Relaxed surfaces of NiV11O18 (P1)

Miller indices refer to the conventional cell with roughly a = 5.5 Å, b = 7.4 Å, c = 8.6 Å, alpha = 112.7°, beta = 104.9°, gamma = 97.8°. A slab's termination, or an adsorbate's site, needn't be the most stable one. Unless it was free, the lattice is the bulk crystal's, which may come from another functional.

A (10-2) slab (3 Ni, 54 O and 33 V atoms, net moment 57 μB), relaxed in r2SCAN with the first 30 atoms held:
90
Lattice="7.3826 0 0 2.5615 11.0175 0 0 0 24.2375" pbc="T T F"
O 5.751 7 10.937
O 3.865 0.848 10.96
O 2.413 3.355 10.976
O 7.174 4.546 11.035
O 3.095 8.188 10.996
O 9.072 10.707 11.009
V 4.34 2.689 11.372
V 8.013 2.731 11.418
V 3.986 6.368 11.392
V 7.276 10.036 11.433
V 3.62 10.057 11.436
V 7.612 6.371 11.467
O 6.133 2.327 12.134
O 4.509 4.604 12.123
O 2.062 5.961 12.11
O 7.863 8.286 12.092
O 5.378 9.717 12.088
O 1.168 0.964 12.152
V 2.958 0.592 12.814
V 2.599 4.233 12.817
V 2.194 7.865 12.824
V 6.651 0.563 12.859
V 6.304 4.28 12.85
Ni 5.87 7.962 12.862
O 2.717 9.742 13.247
O 3.479 2.425 13.257
O 8.192 3.563 13.289
O 6.813 6.072 13.3
O 4.073 7.215 13.256
O 7.412 10.909 13.294
O 6.479 2.885 7.311
O 0.6 0.54 7.407
O 3.923 4.197 7.387
O 2.43 6.648 7.398
O 7.262 7.884 7.393
O 5.747 10.317 7.378
V 4.796 2.515 7.81
V 4.241 5.99 7.831
V 7.548 9.647 7.84
V 4.003 9.856 7.849
V 0.855 2.34 7.877
V 8.077 6.141 7.857
O 1.188 4.29 8.315
O 6.119 5.745 8.311
O 5.216 0.637 8.379
O 2.778 2.032 8.354
O 4.46 7.991 8.378
O 9.435 9.384 8.391
V 3.354 0.292 9.132
V 2.94 3.894 9.142
V 7.023 0.277 9.174
Ni 6.629 4.024 9.202
V 2.592 7.61 9.172
V 6.255 7.598 9.153
O 4.845 3.239 9.611
O 3.467 5.759 9.615
O 8.179 6.924 9.646
O 6.776 9.454 9.628
O 4.132 10.614 9.641
O 7.537 2.092 9.654
O 7.175 1.178 14.632
O 5.772 3.697 14.638
O 3.124 4.83 14.602
O 9.042 7.356 14.618
O 4.981 11.005 14.577
O 6.436 8.505 14.654
V 3.986 2.931 15.103
V 7.719 3.032 15.105
V 3.596 6.692 15.056
V 7.253 6.68 15.102
V 3.203 10.335 15.085
V 6.841 10.372 15.105
O 4.556 1.239 15.812
O 3.767 8.594 15.831
O 8.67 9.986 15.844
O 2.067 2.697 15.877
O 7.848 4.934 15.896
O 5.393 6.348 15.884
Ni 2.529 0.847 16.42
V 6.455 0.957 16.435
V 5.901 4.515 16.414
V 2.36 4.663 16.386
V 9.166 8.157 16.397
V 5.675 8.392 16.404
O 6.701 2.735 16.828
O 4.149 3.988 16.805
O 2.652 6.436 16.846
O 0.72 0.213 16.851
O 7.434 7.645 16.883
O 5.976 10.081 16.886

A (101) slab (3 Ni, 54 O and 33 V atoms, net moment 57 μB), relaxed in r2SCAN with the first 30 atoms held:
90
Lattice="7.3826 0 0 -2.5953 11.008 0 0 0 24.2176" pbc="T T F"
O 6.107 0 10.94
O 0.122 2.527 10.955
O 2.782 3.684 11.025
O 4.187 6.184 10.982
O -0.542 7.312 10.976
O 0.88 9.812 10.954
V 4.275 0.607 11.401
V 0.648 0.682 11.404
V 1.024 4.306 11.417
V 4.681 4.311 11.397
V 1.338 7.992 11.438
V 5.049 8.041 11.399
O 2.414 1.084 12.071
O 4.817 2.385 12.114
O -0.906 4.679 12.1
O 1.518 6.059 12.114
O 3.121 8.382 12.095
O -1.859 9.763 12.096
V 6.617 2.764 12.819
V 3.307 6.475 12.82
V 3.644 10.141 12.779
V 2.924 2.806 12.852
V -0.37 6.438 12.864
Ni -0.063 10.095 12.873
O 5.217 7.137 13.247
O 7.14 0.929 13.251
O 1.134 3.436 13.277
O 3.832 4.633 13.258
O 0.5 8.226 13.277
O 1.93 10.836 13.259
O 4.325 2.809 7.289
O 2.792 0.383 7.385
O -0.569 4.097 7.379
O 0.932 6.499 7.379
O 3.52 7.727 7.369
O -2.373 10.162 7.394
V 1.053 0.892 7.828
V 4.548 1.094 7.809
V 5.062 4.485 7.845
V 1.265 4.712 7.835
V 1.792 8.197 7.841
V 5.322 8.375 7.821
O 6.456 1.314 8.344
O 1.466 2.733 8.314
O 3.157 5.024 8.294
O 5.548 6.378 8.376
O -0.172 8.659 8.361
O 2.24 10.053 8.362
V -0.388 3.077 9.112
V 3.692 6.73 9.146
V -0.03 6.753 9.143
V 4.025 10.449 9.137
Ni 3.234 3.068 9.194
V 0.394 10.411 9.178
O 1.18 0.104 9.616
O 3.838 1.213 9.62
O 5.249 3.783 9.625
O 0.497 4.906 9.618
O 1.894 7.414 9.626
O 4.553 8.595 9.609
O 3.454 2.207 14.622
O 6.097 3.349 14.625
O 0.122 5.849 14.601
O 2.739 7.028 14.59
O 4.168 9.542 14.586
O -0.547 10.742 14.648
V 3.958 0.342 15.072
V 0.258 0.358 15.083
V 0.645 4.026 15.135
V 4.307 4.094 15.072
V 0.912 7.664 15.081
V 4.692 7.687 15.064
O 2.41 4.402 15.847
O -0.922 8.121 15.789
O 5.771 0.723 15.866
O 0.811 2.097 15.887
O 4.772 5.789 15.852
O 1.488 9.443 15.865
V 2.677 2.382 16.41
V 6.226 2.601 16.428
Ni -0.735 6.078 16.433
V 2.808 6.304 16.387
V 3.378 9.753 16.371
V -0.471 9.93 16.391
O 4.49 3.049 16.815
O -0.277 4.213 16.826
O 3.725 7.952 16.817
O 3.014 0.617 16.872
O 1.153 6.765 16.873
O -2.188 10.388 16.862

A (02-1) slab (3 Ni, 54 O and 33 V atoms, net moment 57 μB), relaxed in r2SCAN with the first 30 atoms held:
90
Lattice="5.45 0 0 -0.0174 14.9252 0 0 0 24.2183" pbc="T T F"
O 2.531 9.207 10.937
O 5.288 3.292 10.966
O 2.56 4.251 10.97
O 5.239 8.276 10.957
O 5.279 13.179 10.965
O 2.476 14.172 10.954
Ni 4.47 0.012 11.344
V 1.637 7.513 11.346
V 1.719 2.498 11.399
V 4.418 5.022 11.366
V 4.381 9.968 11.377
V 1.676 12.432 11.363
O 0.576 0.984 12.124
O 3.259 1.616 12.126
O 0.524 5.95 12.106
O 3.218 6.554 12.093
O 0.496 10.896 12.12
O 3.239 11.518 12.105
V 2.137 0.067 12.782
V 4.847 2.496 12.805
V 4.792 7.477 12.839
V 2.049 9.954 12.815
V 4.814 12.484 12.818
V 2.11 5.01 12.855
O 1.234 3.311 13.237
O 3.978 4.234 13.225
O 1.199 8.275 13.181
O 3.926 9.209 13.244
O 1.231 13.264 13.21
O 3.901 14.156 13.281
O 0.342 6.625 7.338
O 3.097 0.862 7.354
O 0.386 1.702 7.367
O 3.104 5.715 7.389
O 3.111 10.834 7.394
O 0.376 11.65 7.354
V 4.872 0.196 7.813
V 2.174 2.414 7.82
V 4.835 5.23 7.804
Ni 2.199 7.415 7.776
V 4.894 10.11 7.813
V 2.142 12.377 7.797
O 3.788 8.468 8.333
O 3.725 13.44 8.345
O 3.741 3.463 8.361
O 0.971 4.062 8.387
O 1.008 9.064 8.376
O 0.966 14.014 8.357
V 2.521 4.98 9.119
V 5.337 7.539 9.121
V 2.584 9.935 9.115
V 2.576 0.004 9.164
V 5.297 2.513 9.161
V 5.3 12.495 9.154
O 4.413 0.829 9.573
O 1.735 1.736 9.61
O 4.437 5.813 9.592
O 1.685 6.706 9.62
O 4.449 10.768 9.602
O 1.74 11.684 9.583
O 2.055 0.825 14.592
O 4.775 1.743 14.593
O 2.041 5.753 14.606
O 4.706 6.711 14.593
O 2.054 10.761 14.596
O 4.773 11.694 14.601
V 3.928 0.014 15.036
V 3.913 4.982 15.049
Ni 1.263 7.541 15.022
V 1.201 12.498 15.043
V 1.201 2.551 15.06
V 3.936 9.945 15.086
O 0.056 4.055 15.838
O 0.042 14.013 15.846
O 2.774 3.475 15.851
O 2.797 8.482 15.91
O 0.029 9.053 15.904
O 2.77 13.439 15.855
V 1.631 0.174 16.383
V 4.342 2.414 16.384
V 1.617 5.211 16.417
V 4.385 7.402 16.369
V 1.62 10.094 16.377
V 4.354 12.351 16.394
O 3.398 0.868 16.83
O 0.672 1.692 16.834
O 3.375 5.841 16.808
O 3.384 10.859 16.831
O 0.676 11.66 16.825
O 0.604 6.599 16.918

A (001) slab (2 Ni, 36 O and 22 V atoms, net moment 38 μB), relaxed in r2SCAN with the first 22 atoms held:
60
Lattice="5.45 0 0 -1.005 7.3138 0 0 0 28.8636" pbc="T T F"
O 4.241 0.706 11.622
O 1.546 0.717 12.226
O 4.484 5.478 12.378
O 3.083 3.232 12.458
V 3.132 1.464 13.168
V 4.93 3.629 13.206
V 2.618 5.084 13.156
V 4.436 7.289 13.153
O 5.001 1.832 13.945
O 2.577 6.892 13.923
O 1.043 4.369 14.121
O 3.749 4.383 14.743
O 2.257 1.842 14.868
O -0.144 6.885 14.882
V 2.742 0.003 15.677
V 0.42 1.409 15.682
V 2.185 3.638 15.67
V -0.147 5.076 15.687
O 0.335 3.196 16.429
O 1.73 5.503 16.432
O 4.281 0.728 16.56
O 1.599 0.724 17.193
O 1.533 0.707 7.401
O 3.154 3.156 7.491
O 4.376 5.57 7.463
V 2.926 1.489 8.22
V -0.883 7.227 8.189
V 4.833 3.701 8.332
V 2.652 5.042 8.273
O 4.941 1.81 8.903
O 2.577 6.942 8.855
O 1.003 4.421 9.031
O 3.756 4.392 9.766
O 2.216 1.8 9.925
O -0.199 6.877 9.932
V 1.694 7.277 10.646
V 0.357 1.437 10.668
Ni 2.231 3.613 10.735
V -0.066 5.033 10.68
O 0.277 3.209 11.455
O 1.719 5.531 11.468
O 3.045 3.199 17.364
O 4.459 5.466 17.387
V 3.125 1.37 18.128
V 4.892 3.628 18.101
V 2.634 5.07 18.131
Ni -0.916 7.264 18.22
O 4.96 1.858 18.915
O 2.514 6.881 18.923
O 1.015 4.383 19.06
O 3.794 4.366 19.714
O 2.252 1.786 19.873
O -0.07 6.94 20.168
V 2.143 3.649 20.497
V 0.263 1.462 20.582
V -0.022 5.019 20.628
V 1.906 7.176 20.665
O 4.251 0.724 21.417
O 0.465 3.104 21.364
O 1.772 5.494 21.363

A (1-10) slab (3 Ni, 54 O and 33 V atoms, net moment 57 μB), relaxed in r2SCAN with the first 30 atoms held:
90
Lattice="8.598 0 0 4.3473 7.4284 0 0 0 28.1813" pbc="T T F"
V 5.717 0.041 11.937
V 10.01 2.497 11.97
Ni 5.76 4.986 12.021
O 1.326 0.786 12.916
O 7.228 0.81 12.887
O 4.28 0.944 12.933
O 5.653 3.224 12.947
O 2.968 3.264 12.92
O 7.338 5.772 12.922
O 9.981 5.753 12.889
O 4.29 5.956 12.937
O 8.583 3.434 12.953
V 7.133 2.491 13.938
V 11.497 5.008 13.855
V 7.218 7.414 13.881
V 8.535 0.07 14.264
V 4.329 2.492 14.301
V 8.635 5.017 14.293
O 2.844 1.558 15.244
O 5.802 1.7 15.238
O 8.533 1.736 15.2
O 7.159 4.094 15.191
O 4.214 4.216 15.235
O 10.148 4.22 15.242
O 11.471 6.555 15.241
O 5.843 6.711 15.226
O 8.534 6.687 15.285
V 5.74 0.044 16.244
V 10.022 2.501 16.219
V 5.769 4.991 16.184
V 4.318 2.499 7.768
V 8.605 4.973 7.848
Ni 12.939 7.427 7.796
O 4.258 0.799 8.278
O 1.536 0.86 8.315
O 7.095 0.929 8.333
O 5.793 3.322 8.299
O 8.586 3.26 8.307
O 2.855 3.36 8.285
O 7.149 5.842 8.341
O 10.11 5.786 8.318
O 4.286 5.68 8.358
V 5.758 0.061 9.248
V 1.47 2.43 9.268
V 5.696 4.97 9.356
V 2.842 0.048 9.523
V 7.151 2.501 9.51
V 2.925 4.945 9.521
O 7.128 4.177 10.546
O 5.768 6.562 10.548
O 5.727 1.59 10.582
O 2.779 1.711 10.611
O 8.681 1.74 10.574
O 10.055 4.033 10.581
O 4.368 4.162 10.591
O 8.716 6.684 10.58
O 11.4 6.657 10.577
V 8.587 0.014 11.532
V 8.612 4.96 11.546
V 4.323 2.498 11.585
V 2.834 0.047 16.62
V 11.478 5.008 16.601
Ni 7.169 2.533 16.678
O 4.383 0.834 17.596
O 7.076 0.763 17.607
O 1.399 0.97 17.61
O 2.804 3.299 17.569
O 8.745 3.341 17.583
O 5.674 3.484 17.589
O 4.393 5.794 17.564
O 7.103 5.759 17.591
O 10.055 5.9 17.599
V 8.554 0.039 18.647
V 4.309 2.55 18.63
V 8.627 4.975 18.643
V 5.738 0.031 18.893
V 10.038 2.565 18.876
V 5.704 5.003 18.865
O 7.193 4.221 19.849
O 5.673 1.707 19.868
O 8.618 1.658 19.861
O 2.903 1.76 19.87
O 4.322 4.124 19.91
O 9.983 4.192 19.926
O 8.648 6.591 19.874
O 5.7 6.662 19.87
O 11.532 6.694 19.934
V 2.848 0.056 20.384
V 7.163 2.528 20.375
V 11.476 4.998 20.464
